Relaxed surfaces of Nb2S3 (P21/m)

Miller indices refer to the conventional cell with roughly a = 6.3 Å, b = 3.3 Å, c = 8.9 Å, beta = 102.9°. A slab's termination, or an adsorbate's site, needn't be the most stable one. Unless it was free, the lattice is the bulk crystal's, which may come from another functional.

A (10-1) slab (8 Nb and 12 S atoms), relaxed in r2SCAN:
20
Lattice="3.3775 0 0 0 9.6543 0 0 0 23.7839" pbc="T T F"
S 0.844 0.612 7.451
S 2.533 7.136 7.462
S 2.533 3.604 7.845
Nb 0.844 5.353 8.171
Nb 0.844 8.403 8.987
Nb 2.533 1.296 9.089
Nb 2.533 4.372 10.226
S 0.844 6.147 10.436
S 2.533 9.083 10.587
S 0.844 2.472 10.761
S 2.533 4.435 13.023
S 0.844 7.479 13.197
S 2.533 0.76 13.348
Nb 0.844 2.535 13.557
Nb 0.844 5.611 14.695
Nb 2.533 8.158 14.797
Nb 2.533 1.554 15.612
S 0.844 3.303 15.939
S 2.533 6.295 16.333
S 0.844 9.425 16.322

A (10-1) slab with H added as an adsorbate (1 H, 16 Nb and 24 S atoms), relaxed in r2SCAN with the first 20 atoms held:
41
Lattice="6.7549 0 0 0 9.6543 0 0 0 23.7839" pbc="T T F"
S 0.844 0.612 6.201
S 4.222 0.612 6.201
S 2.533 7.136 6.212
S 5.911 7.136 6.212
S 2.533 3.604 6.595
S 5.911 3.604 6.595
Nb 0.844 5.353 6.921
Nb 4.222 5.353 6.921
Nb 0.844 8.403 7.737
Nb 4.222 8.403 7.737
Nb 2.533 1.296 7.839
Nb 5.911 1.296 7.839
Nb 2.533 4.372 8.976
Nb 5.911 4.372 8.976
S 0.844 6.147 9.186
S 4.222 6.147 9.186
S 2.533 9.083 9.337
S 5.911 9.083 9.337
S 0.844 2.472 9.511
S 4.222 2.472 9.511
S 5.911 4.434 11.744
S 2.533 4.435 11.807
S 0.84 7.475 11.928
S 4.226 7.475 11.928
S 2.532 0.762 12.094
S 5.91 0.753 12.091
Nb 0.844 2.538 12.314
Nb 4.221 2.538 12.313
Nb 0.639 5.613 13.465
Nb 4.428 5.613 13.465
Nb 2.533 8.164 13.544
Nb 5.91 8.144 13.569
Nb 5.911 1.539 14.36
Nb 2.534 1.56 14.365
S 0.823 3.296 14.709
S 4.244 3.296 14.708
S 2.532 6.244 14.987
S 0.86 9.419 15.076
S 4.206 9.421 15.077
S 5.91 6.371 15.243
H 2.53 6.277 16.352

A (10-1) slab with H added as an adsorbate (1 H, 16 Nb and 24 S atoms), relaxed in r2SCAN with the first 20 atoms held:
41
Lattice="6.7549 0 0 0 9.6543 0 0 0 23.7839" pbc="T T F"
S 0.844 0.612 6.201
S 4.222 0.612 6.201
S 2.533 7.136 6.212
S 5.911 7.136 6.212
S 2.533 3.604 6.595
S 5.911 3.604 6.595
Nb 0.844 5.353 6.921
Nb 4.222 5.353 6.921
Nb 0.844 8.403 7.737
Nb 4.222 8.403 7.737
Nb 2.533 1.296 7.839
Nb 5.911 1.296 7.839
Nb 2.533 4.372 8.976
Nb 5.911 4.372 8.976
S 0.844 6.147 9.186
S 4.222 6.147 9.186
S 2.533 9.083 9.337
S 5.911 9.083 9.337
S 0.844 2.472 9.511
S 4.222 2.472 9.511
S 2.533 4.439 11.735
S 5.911 4.449 11.789
S 0.841 7.502 11.952
S 4.225 7.502 11.952
S 2.533 0.741 12.119
S 5.911 0.781 12.104
Nb 0.857 2.543 12.306
Nb 4.209 2.543 12.306
Nb 1.035 5.629 13.448
Nb 4.031 5.629 13.448
Nb 2.533 8.142 13.601
Nb 5.911 8.24 13.575
Nb 2.533 1.586 14.362
Nb 5.911 1.595 14.365
S 0.855 3.332 14.689
S 4.211 3.332 14.689
S 5.911 6.284 14.967
S 0.837 9.465 15.081
S 4.229 9.465 15.081
S 2.533 6.17 15.275
H 2.533 7.618 15.491

A (10-1) slab with Cl added as an adsorbate (1 Cl, 16 Nb and 24 S atoms), relaxed in r2SCAN with the first 20 atoms held:
41
Lattice="6.7549 0 0 0 9.6543 0 0 0 23.7839" pbc="T T F"
S 0.844 0.612 6.201
S 4.222 0.612 6.201
S 2.533 7.136 6.212
S 5.911 7.136 6.212
S 2.533 3.604 6.595
S 5.911 3.604 6.595
Nb 0.844 5.353 6.921
Nb 4.222 5.353 6.921
Nb 0.844 8.403 7.737
Nb 4.222 8.403 7.737
Nb 2.533 1.296 7.839
Nb 5.911 1.296 7.839
Nb 2.533 4.372 8.976
Nb 5.911 4.372 8.976
S 0.844 6.147 9.186
S 4.222 6.147 9.186
S 2.533 9.083 9.337
S 5.911 9.083 9.337
S 0.844 2.472 9.511
S 4.222 2.472 9.511
S 5.911 4.45 11.705
S 2.533 4.422 11.767
S 0.87 7.503 11.952
S 4.197 7.503 11.952
S 5.911 0.758 12.115
S 2.533 0.814 12.236
Nb 0.804 2.559 12.299
Nb 4.262 2.559 12.299
Nb 0.657 5.601 13.415
Nb 4.409 5.601 13.415
Nb 5.911 8.138 13.551
Nb 2.533 8.254 13.602
Nb 5.911 1.55 14.381
Nb 2.533 1.58 14.609
S 0.814 3.35 14.634
S 4.252 3.35 14.634
S 2.533 6.284 14.942
S 0.799 9.375 15.081
S 4.267 9.375 15.081
S 5.911 6.367 15.166
Cl 2.533 1.685 17.015

A (10-1) slab (16 Nb and 24 S atoms), relaxed in r2SCAN with the first 20 atoms held:
40
Lattice="6.7549 0 0 0 9.6543 0 0 0 23.7839" pbc="T T F"
S 0.844 0.612 6.201
S 4.222 0.612 6.201
S 2.533 7.136 6.212
S 5.911 7.136 6.212
S 2.533 3.604 6.595
S 5.911 3.604 6.595
Nb 0.844 5.353 6.921
Nb 4.222 5.353 6.921
Nb 0.844 8.403 7.737
Nb 4.222 8.403 7.737
Nb 2.533 1.296 7.839
Nb 5.911 1.296 7.839
Nb 2.533 4.372 8.976
Nb 5.911 4.372 8.976
S 0.844 6.147 9.186
S 4.222 6.147 9.186
S 2.533 9.083 9.337
S 5.911 9.083 9.337
S 0.844 2.472 9.511
S 4.222 2.472 9.511
S 5.911 4.432 11.738
S 2.533 4.433 11.781
S 0.843 7.486 11.959
S 4.223 7.486 11.959
S 2.533 0.781 12.102
S 5.911 0.759 12.1
Nb 0.836 2.544 12.309
Nb 4.23 2.544 12.309
Nb 0.656 5.604 13.447
Nb 4.411 5.604 13.447
Nb 5.911 8.149 13.585
Nb 2.533 8.214 13.562
Nb 2.533 1.575 14.37
Nb 5.911 1.566 14.364
S 0.831 3.317 14.694
S 4.235 3.317 14.694
S 2.533 6.285 14.96
S 0.851 9.443 15.08
S 4.215 9.443 15.08
S 5.911 6.369 15.203

A (10-1) slab with O added as an adsorbate (16 Nb, 1 O and 24 S atoms), relaxed in RPBE with the first 22 atoms held:
41
Lattice="6.7511 0 0 0 9.7365 0 0 0 24.0044" pbc="T T F"
S 0.844 0.627 6.221
S 4.219 0.627 6.221
S 2.532 7.207 6.223
S 5.907 7.207 6.223
S 2.532 3.65 6.644
S 5.907 3.65 6.644
Nb 0.844 5.421 6.965
Nb 4.219 5.421 6.965
Nb 0.844 8.49 7.768
Nb 4.219 8.49 7.768
Nb 2.532 1.323 7.892
Nb 5.907 1.323 7.892
Nb 2.532 4.402 9.043
Nb 5.907 4.402 9.043
S 0.844 6.204 9.248
S 4.219 6.204 9.248
S 2.532 9.176 9.398
S 5.907 9.176 9.398
S 0.844 2.496 9.596
S 4.219 2.496 9.596
S 2.532 4.462 11.909
S 5.907 4.462 11.909
S 0.86 7.546 12.135
S 4.204 7.546 12.135
S 5.907 0.67 12.328
Nb 0.701 2.544 12.434
Nb 4.362 2.544 12.434
S 2.532 0.854 12.575
Nb 0.914 5.624 13.598
Nb 4.149 5.624 13.598
Nb 2.532 8.172 13.813
Nb 5.907 8.164 13.783
Nb 5.907 1.466 14.6
S 0.859 3.252 14.787
S 4.205 3.252 14.787
S 5.907 6.212 15.241
S 2.532 6.264 15.337
Nb 2.532 1.436 15.379
S 0.781 9.333 15.376
S 4.282 9.333 15.376
O 2.532 1.642 17.081

A (10-1) slab with CO added as an adsorbate (1 C, 16 Nb, 1 O and 24 S atoms), relaxed in RPBE with the first 22 atoms held:
42
Lattice="6.7511 0 0 0 9.7365 0 0 0 24.0044" pbc="T T F"
S 0.844 0.627 6.221
S 4.219 0.627 6.221
S 2.532 7.207 6.223
S 5.907 7.207 6.223
S 2.532 3.65 6.644
S 5.907 3.65 6.644
Nb 0.844 5.421 6.965
Nb 4.219 5.421 6.965
Nb 0.844 8.49 7.768
Nb 4.219 8.49 7.768
Nb 2.532 1.323 7.892
Nb 5.907 1.323 7.892
Nb 2.532 4.402 9.043
Nb 5.907 4.402 9.043
S 0.844 6.204 9.248
S 4.219 6.204 9.248
S 2.532 9.176 9.398
S 5.907 9.176 9.398
S 0.844 2.496 9.596
S 4.219 2.496 9.596
S 2.532 4.462 11.909
S 5.907 4.462 11.909
S 0.858 7.526 12.093
S 4.205 7.526 12.093
S 2.532 0.764 12.295
S 5.907 0.768 12.264
Nb 0.849 2.552 12.494
Nb 4.214 2.552 12.494
Nb 0.849 5.638 13.596
Nb 4.214 5.638 13.596
Nb 2.531 8.22 13.749
Nb 5.907 8.209 13.703
Nb 5.907 1.529 14.557
Nb 2.531 1.557 14.671
S 0.801 3.335 14.844
S 4.262 3.335 14.844
S 2.531 6.33 15.279
S 5.907 6.347 15.258
S 0.817 9.443 15.283
S 4.246 9.443 15.283
C 2.53 1.927 16.826
O 2.529 2.138 17.957

A (10-1) slab (16 Nb and 24 S atoms), relaxed in RPBE with the first 22 atoms held:
40
Lattice="6.7511 0 0 0 9.7365 0 0 0 24.0044" pbc="T T F"
S 0.844 0.627 6.221
S 4.219 0.627 6.221
S 2.532 7.207 6.223
S 5.907 7.207 6.223
S 2.532 3.65 6.644
S 5.907 3.65 6.644
Nb 0.844 5.421 6.965
Nb 4.219 5.421 6.965
Nb 0.844 8.49 7.768
Nb 4.219 8.49 7.768
Nb 2.532 1.323 7.892
Nb 5.907 1.323 7.892
Nb 2.532 4.402 9.043
Nb 5.907 4.402 9.043
S 0.844 6.204 9.248
S 4.219 6.204 9.248
S 2.532 9.176 9.398
S 5.907 9.176 9.398
S 0.844 2.496 9.596
S 4.219 2.496 9.596
S 2.532 4.462 11.909
S 5.907 4.462 11.909
S 0.845 7.512 12.104
S 4.218 7.512 12.104
S 2.532 0.749 12.255
S 5.907 0.748 12.255
Nb 0.845 2.55 12.462
Nb 4.218 2.55 12.462
Nb 0.844 5.624 13.61
Nb 4.219 5.624 13.61
Nb 2.531 8.198 13.737
Nb 5.907 8.202 13.735
Nb 2.531 1.529 14.539
Nb 5.907 1.528 14.539
S 0.843 3.3 14.861
S 4.219 3.3 14.861
S 2.531 6.323 15.283
S 5.907 6.324 15.282
S 0.843 9.474 15.276
S 4.22 9.474 15.276
